Relaxed structures: Pm-3m TbZn(111) on Pnma Cr3C(010)

2 cells of TbZn(111) on 2 of Cr3C(010), with [10-1] along [100]; the film is strained by +3.4% and +2.9% in the plane and −1.7% along its normal. The learned potential PET-MAD placed the film on the substrate, for up to three pairs of terminations. DFT then relaxed up to 6 Å on each side of the interface, with the rest of the substrate held and the rest of the film rigid, and the same atoms of each slab alone.

The interface (16 C, 48 Cr, 12 Tb and 12 Zn atoms), relaxed in r2SCAN+rVV10:
88
Lattice="0 5.187 0 -8.9398 0 0 0 0 38.4" pbc="T T F"
C -6.895 0.693 7.48
C -2.425 0.693 7.48
Cr -6.059 2.507 7.455
Cr -1.589 2.507 7.455
C -8.753 3.287 7.479
C -4.283 3.287 7.479
Cr -5.119 5.1 7.451
Cr -0.649 5.1 7.451
Cr -8.255 1.655 8.469
Cr -3.785 1.655 8.469
Cr -7.392 4.248 8.468
Cr -2.922 4.248 8.468
Cr -5.992 0.909 9.347
Cr -1.522 0.909 9.347
Cr -5.18 3.505 9.35
Cr -0.711 3.505 9.35
Cr -8.232 0.158 10.547
Cr -3.762 0.158 10.547
Cr -7.412 2.753 10.546
Cr -2.942 2.753 10.546
C -4.761 1.926 10.584
C -0.291 1.926 10.584
C -6.411 4.521 10.586
C -1.941 4.521 10.586
Cr -5.991 0.904 11.853
Cr -1.521 0.904 11.853
Cr -5.184 3.497 11.853
Cr -0.714 3.497 11.853
Cr -8.226 1.69 12.579
Cr -3.756 1.69 12.579
Cr -7.419 4.283 12.579
Cr -2.949 4.283 12.579
C -7.023 0.654 13.856
C -2.553 0.654 13.856
Cr -6.016 2.464 13.856
Cr -1.546 2.464 13.856
C -8.622 3.247 13.856
C -4.152 3.247 13.856
Cr -5.159 5.058 13.856
Cr -0.689 5.058 13.856
Cr -8.231 1.669 15.117
Cr -3.766 1.678 15.134
Cr -7.418 4.285 15.123
Cr -2.959 4.298 15.136
Cr -5.991 0.922 15.881
Cr -1.528 0.928 15.877
Cr -5.156 3.517 15.878
Cr -0.704 3.515 15.875
C -4.742 1.929 17.121
C -0.28 1.914 17.087
Cr -7.396 2.761 17.093
Cr -2.924 2.792 17.136
C -6.406 4.537 17.085
C -1.905 4.574 17.119
Cr -8.252 0.123 17.215
Cr -3.753 0.153 17.271
Cr -5.12 3.539 18.339
Cr -0.688 3.473 18.319
Cr -5.962 0.896 18.375
Cr -1.572 1.012 18.4
Cr -7.995 1.769 19.008
Cr -7.157 4.154 19.142
Cr -3.621 1.987 19.172
Cr -2.574 4.133 19.257
Zn -0.364 5.076 20.204
Zn -5.973 2.347 20.447
Tb -4.713 4.983 20.965
Tb -0.744 2.501 21.18
Zn -7.621 0.098 21.916
Zn -3.628 2.486 21.903
Tb -1.885 5.104 23.049
Tb -6.489 2.662 23.189
Zn -4.912 0.041 24.047
Zn -0.462 2.564 24.159
Tb -7.924 0.028 25.034
Tb -3.445 2.607 24.969
Zn -1.954 0.018 26.073
Zn -6.424 2.612 26.073
Tb -4.938 0.016 27.096
Tb -0.468 2.61 27.096
Zn -7.913 0.019 28.061
Zn -3.443 2.613 28.061
Tb -1.95 0.017 29.098
Tb -6.42 2.611 29.098
Zn -4.931 0.019 30.168
Zn -0.461 2.612 30.168
Tb -7.91 0.018 30.948
Tb -3.44 2.611 30.948

The slab of Pnma Cr3C(010) alone (16 C and 48 Cr atoms), relaxed in r2SCAN+rVV10:
64
Lattice="0 5.187 0 -8.9398 0 0 0 0 25.6" pbc="T T F"
Cr -6.059 2.507 7.049
Cr -1.589 2.507 7.049
Cr -5.119 5.1 7.045
Cr -0.649 5.1 7.045
C -6.895 0.693 7.074
C -2.425 0.693 7.074
C -8.753 3.287 7.074
C -4.283 3.287 7.074
Cr -8.255 1.655 8.063
Cr -3.785 1.655 8.063
Cr -7.392 4.248 8.062
Cr -2.922 4.248 8.062
Cr -5.992 0.909 8.942
Cr -1.522 0.909 8.942
Cr -5.18 3.505 8.944
Cr -0.711 3.505 8.944
Cr -8.232 0.158 10.142
Cr -3.762 0.158 10.142
Cr -7.412 2.753 10.141
Cr -2.942 2.753 10.141
C -4.761 1.926 10.178
C -0.291 1.926 10.178
C -6.411 4.521 10.18
C -1.941 4.521 10.18
Cr -5.991 0.904 11.447
Cr -1.521 0.904 11.447
Cr -5.184 3.497 11.447
Cr -0.714 3.497 11.447
Cr -8.226 1.69 12.174
Cr -3.756 1.69 12.174
Cr -7.419 4.283 12.174
Cr -2.949 4.283 12.174
C -7.023 0.654 13.45
C -2.553 0.654 13.45
Cr -6.016 2.464 13.45
Cr -1.546 2.464 13.45
C -8.622 3.247 13.45
C -4.152 3.247 13.45
Cr -5.159 5.058 13.45
Cr -0.689 5.058 13.45
Cr -8.236 1.686 14.708
Cr -3.767 1.686 14.708
Cr -7.408 4.28 14.708
Cr -2.938 4.28 14.708
Cr -6.003 0.918 15.469
Cr -1.533 0.919 15.469
Cr -5.172 3.512 15.469
Cr -0.702 3.512 15.469
C -4.793 1.942 16.707
C -0.323 1.942 16.707
C -6.38 4.536 16.708
C -1.91 4.536 16.708
Cr -8.231 0.154 16.781
Cr -3.76 0.154 16.781
Cr -7.414 2.748 16.781
Cr -2.944 2.748 16.781
Cr -5.956 0.888 17.988
Cr -1.486 0.888 17.988
Cr -5.219 3.478 17.989
Cr -0.749 3.478 17.989
Cr -7.98 1.793 18.6
Cr -3.511 1.792 18.6
Cr -7.657 4.385 18.598
Cr -3.187 4.385 18.598

The strained slab of Pm-3m TbZn(111) alone (12 Tb and 12 Zn atoms), relaxed in r2SCAN+rVV10:
24
Lattice="0 5.187 0 -8.9398 0 0 0 0 24" pbc="T T F"
Zn -1.938 0.006 6.665
Zn -6.408 2.599 6.665
Tb -4.932 0.005 7.447
Tb -0.462 2.599 7.447
Zn -7.917 0.006 8.241
Zn -3.447 2.599 8.241
Tb -1.962 0.005 9.447
Tb -6.432 2.598 9.447
Zn -4.938 0.006 10.413
Zn -0.468 2.6 10.413
Tb -7.925 0.006 11.401
Tb -3.455 2.599 11.401
Zn -1.956 0.007 12.422
Zn -6.426 2.601 12.422
Tb -4.941 0.005 13.445
Tb -0.471 2.599 13.445
Zn -7.916 0.008 14.41
Zn -3.446 2.602 14.41
Tb -1.952 0.006 15.447
Tb -6.422 2.6 15.447
Zn -4.933 0.008 16.517
Zn -0.463 2.601 16.517
Tb -7.912 0.007 17.297
Tb -3.443 2.6 17.297

The interface (16 C, 48 Cr, 12 Tb and 12 Zn atoms), relaxed in r2SCAN+rVV10:
88
Lattice="0 5.187 0 -8.9398 0 0 0 0 38.4" pbc="T T F"
Cr -6.059 2.507 7.34
Cr -1.589 2.507 7.34
Cr -5.119 5.1 7.337
Cr -0.649 5.1 7.337
C -6.895 0.693 7.365
C -2.425 0.693 7.365
C -8.753 3.287 7.365
C -4.283 3.287 7.365
Cr -8.255 1.655 8.354
Cr -3.785 1.655 8.354
Cr -7.392 4.248 8.353
Cr -2.922 4.248 8.353
Cr -5.992 0.909 9.233
Cr -1.522 0.909 9.233
Cr -5.18 3.505 9.235
Cr -0.711 3.505 9.235
Cr -8.232 0.158 10.433
Cr -3.762 0.158 10.433
Cr -7.412 2.753 10.432
Cr -2.942 2.753 10.432
C -4.761 1.926 10.469
C -0.291 1.926 10.469
C -6.411 4.521 10.471
C -1.941 4.521 10.471
Cr -5.991 0.904 11.739
Cr -1.521 0.904 11.739
Cr -5.184 3.497 11.739
Cr -0.714 3.497 11.739
Cr -8.226 1.69 12.465
Cr -3.756 1.69 12.465
Cr -7.419 4.283 12.465
Cr -2.949 4.283 12.465
C -7.023 0.654 13.741
C -2.553 0.654 13.741
Cr -6.016 2.464 13.741
Cr -1.546 2.464 13.741
C -8.622 3.247 13.741
C -4.152 3.247 13.741
Cr -5.159 5.058 13.741
Cr -0.689 5.058 13.741
Cr -8.226 1.698 15.003
Cr -3.782 1.676 14.996
Cr -7.402 4.283 15.002
Cr -2.936 4.279 14.994
Cr -1.525 0.928 15.728
Cr -5.992 0.906 15.793
Cr -5.185 3.519 15.767
Cr -0.702 3.501 15.774
Cr -8.323 0.117 17.006
Cr -3.727 0.155 17.035
C -4.779 1.897 17.043
C -0.253 1.967 16.994
Cr -2.948 2.759 16.977
C -1.919 4.497 17.014
C -6.476 4.557 17.005
Cr -7.353 2.711 17.056
Cr -1.474 0.91 18.129
Cr -5.229 3.529 18.168
Cr -5.855 0.816 18.445
Cr -0.842 3.418 18.43
Cr -3.481 1.893 18.924
Cr -7.907 1.86 19.007
Cr -3.267 4.36 19.047
Cr -7.771 4.555 18.966
Tb -1.18 0.734 20.673
Tb -5.746 3.227 20.674
Zn -4.237 0.609 21.006
Zn -8.711 3.326 21.06
Tb -7.259 0.714 22.134
Tb -2.833 3.289 22.118
Zn -1.333 0.652 23.518
Zn -5.819 3.306 23.527
Tb -4.317 0.695 24.206
Tb -8.785 3.272 24.198
Zn -7.289 0.676 25.258
Zn -2.82 3.296 25.257
Tb -1.338 0.683 26.36
Tb -5.807 3.276 26.36
Zn -4.314 0.685 27.362
Zn -8.784 3.278 27.362
Tb -7.296 0.679 28.331
Tb -2.826 3.272 28.331
Zn -1.331 0.68 29.516
Zn -5.801 3.274 29.516
Tb -4.316 0.68 30.363
Tb -8.786 3.274 30.363
Zn -7.305 0.683 31.066
Zn -2.835 3.276 31.066

The strained slab of Pm-3m TbZn(111) alone (12 Tb and 12 Zn atoms), relaxed in r2SCAN+rVV10:
24
Lattice="0 5.187 0 -8.9398 0 0 0 0 24" pbc="T T F"
Tb -1.384 0.641 6.709
Tb -5.747 3.237 6.712
Zn -4.293 0.641 7.525
Zn -8.75 3.236 7.488
Tb -7.318 0.643 8.577
Tb -2.829 3.235 8.61
Zn -1.349 0.642 9.607
Zn -5.826 3.237 9.606
Tb -4.337 0.642 10.564
Tb -8.801 3.236 10.555
Zn -7.308 0.641 11.553
Zn -2.839 3.235 11.568
Tb -1.345 0.641 12.594
Tb -5.815 3.235 12.594
Zn -4.321 0.643 13.596
Zn -8.791 3.237 13.596
Tb -7.303 0.637 14.564
Tb -2.833 3.231 14.564
Zn -1.338 0.639 15.75
Zn -5.808 3.232 15.75
Tb -4.323 0.639 16.596
Tb -8.793 3.232 16.596
Zn -7.312 0.641 17.299
Zn -2.842 3.235 17.299

The interface (16 C, 48 Cr, 12 Tb and 12 Zn atoms), relaxed in r2SCAN+rVV10:
88
Lattice="0 5.187 0 -8.9398 0 0 0 0 38.4" pbc="T T F"
Cr -8.333 1.56 7.424
Cr -3.863 1.56 7.424
Cr -7.313 4.159 7.422
Cr -2.843 4.159 7.422
Cr -6.011 2.429 8.326
Cr -1.541 2.429 8.326
Cr -5.166 5.018 8.326
Cr -0.696 5.018 8.326
C -6.934 0.665 8.437
C -2.464 0.665 8.437
C -8.708 3.258 8.435
C -4.238 3.258 8.435
Cr -8.265 1.634 9.639
Cr -3.795 1.634 9.639
Cr -7.385 4.229 9.643
Cr -2.915 4.229 9.643
Cr -6.033 0.919 10.409
Cr -1.563 0.919 10.409
Cr -5.141 3.512 10.409
Cr -0.671 3.512 10.409
Cr -8.252 0.158 11.692
Cr -3.782 0.158 11.692
C -4.789 1.942 11.668
C -0.319 1.942 11.668
Cr -7.394 2.751 11.694
Cr -2.924 2.751 11.694
C -6.383 4.535 11.67
C -1.913 4.535 11.67
Cr -5.991 0.904 12.958
Cr -1.521 0.904 12.958
Cr -5.184 3.497 12.958
Cr -0.714 3.497 12.958
Cr -8.226 1.69 13.684
Cr -3.756 1.69 13.684
Cr -7.419 4.283 13.684
Cr -2.949 4.283 13.684
C -7.005 0.657 14.949
C -2.568 0.653 14.965
Cr -5.995 2.464 14.962
Cr -1.567 2.461 14.971
C -8.647 3.245 14.952
C -4.125 3.246 14.97
Cr -0.707 5.049 14.969
Cr -5.133 5.06 14.95
Cr -8.232 1.671 16.215
Cr -7.421 4.264 16.209
Cr -3.757 1.687 16.261
Cr -2.937 4.287 16.277
Cr -5.994 0.905 16.94
Cr -1.516 0.908 16.984
Cr -5.155 3.535 16.956
Cr -0.686 3.542 16.98
C -0.218 1.937 18.107
C -4.806 1.96 18.148
C -6.487 4.496 18.072
Cr -8.309 0.139 18.217
Cr -3.713 0.219 18.288
Cr -7.318 2.688 18.309
Cr -2.974 2.836 18.286
C -1.823 4.576 18.419
Cr -5.735 0.571 19.42
Cr -1.447 1.14 19.479
Cr -0.683 3.282 19.489
Cr -5.32 3.488 19.456
Zn -3.745 1.738 20.438
Zn -7.664 4.355 20.38
Tb -2.91 4.335 21.04
Tb -7.569 1.783 21.282
Zn -1.583 1.845 21.992
Zn -5.812 4.479 21.977
Tb -0.095 4.394 23.109
Tb -4.576 1.858 23.165
Zn -3.067 4.437 24.133
Zn -7.555 1.83 24.242
Tb -1.59 1.844 25.073
Tb -6.067 4.441 25.05
Zn -4.56 1.844 26.135
Zn -0.09 4.438 26.135
Tb -7.544 1.842 27.158
Tb -3.074 4.436 27.158
Zn -1.58 1.845 28.123
Zn -6.049 4.439 28.123
Tb -4.556 1.843 29.16
Tb -0.086 4.437 29.16
Zn -7.537 1.845 30.23
Zn -3.067 4.439 30.23
Tb -1.576 1.843 31.01
Tb -6.046 4.437 31.01

The slab of Pnma Cr3C(010) alone (16 C and 48 Cr atoms), relaxed in r2SCAN+rVV10:
64
Lattice="0 5.187 0 -8.9398 0 0 0 0 25.6" pbc="T T F"
Cr -8.333 1.56 6.873
Cr -3.863 1.56 6.873
Cr -7.313 4.159 6.871
Cr -2.843 4.159 6.871
Cr -6.011 2.429 7.776
Cr -1.541 2.429 7.776
Cr -5.166 5.018 7.776
Cr -0.696 5.018 7.776
C -6.934 0.665 7.886
C -2.464 0.665 7.886
C -8.708 3.258 7.884
C -4.238 3.258 7.884
Cr -8.265 1.634 9.088
Cr -3.795 1.634 9.088
Cr -7.385 4.229 9.092
Cr -2.915 4.229 9.092
Cr -6.033 0.919 9.858
Cr -1.563 0.919 9.858
Cr -5.141 3.512 9.858
Cr -0.671 3.512 9.858
Cr -8.252 0.158 11.142
Cr -3.782 0.158 11.142
C -4.789 1.942 11.117
C -0.319 1.942 11.117
Cr -7.394 2.751 11.143
Cr -2.924 2.751 11.143
C -6.383 4.535 11.119
C -1.913 4.535 11.119
Cr -5.991 0.904 12.407
Cr -1.521 0.904 12.407
Cr -5.184 3.497 12.407
Cr -0.714 3.497 12.407
Cr -8.226 1.69 13.133
Cr -3.756 1.69 13.133
Cr -7.419 4.283 13.133
Cr -2.949 4.283 13.133
C -7.025 0.657 14.414
C -2.558 0.653 14.405
Cr -6.029 2.457 14.415
Cr -1.54 2.452 14.389
C -8.605 3.246 14.414
C -4.163 3.245 14.405
Cr -5.156 5.046 14.403
Cr -0.686 5.042 14.4
Cr -8.249 1.69 15.703
Cr -3.785 1.682 15.689
Cr -7.372 4.289 15.69
Cr -2.932 4.264 15.679
Cr -1.531 0.916 16.386
Cr -0.673 3.532 16.401
Cr -5.997 0.934 16.463
Cr -5.145 3.517 16.456
C -1.987 4.488 17.579
C -4.615 1.914 17.668
C -0.36 1.957 17.689
C -6.524 4.504 17.661
Cr -3.735 0.144 17.799
Cr -8.288 0.183 17.785
Cr -2.795 2.665 17.764
Cr -7.471 2.766 17.778
Cr -5.981 0.964 18.7
Cr -5.19 3.542 18.693
Cr -1.608 0.836 18.787
Cr -0.654 3.708 18.767
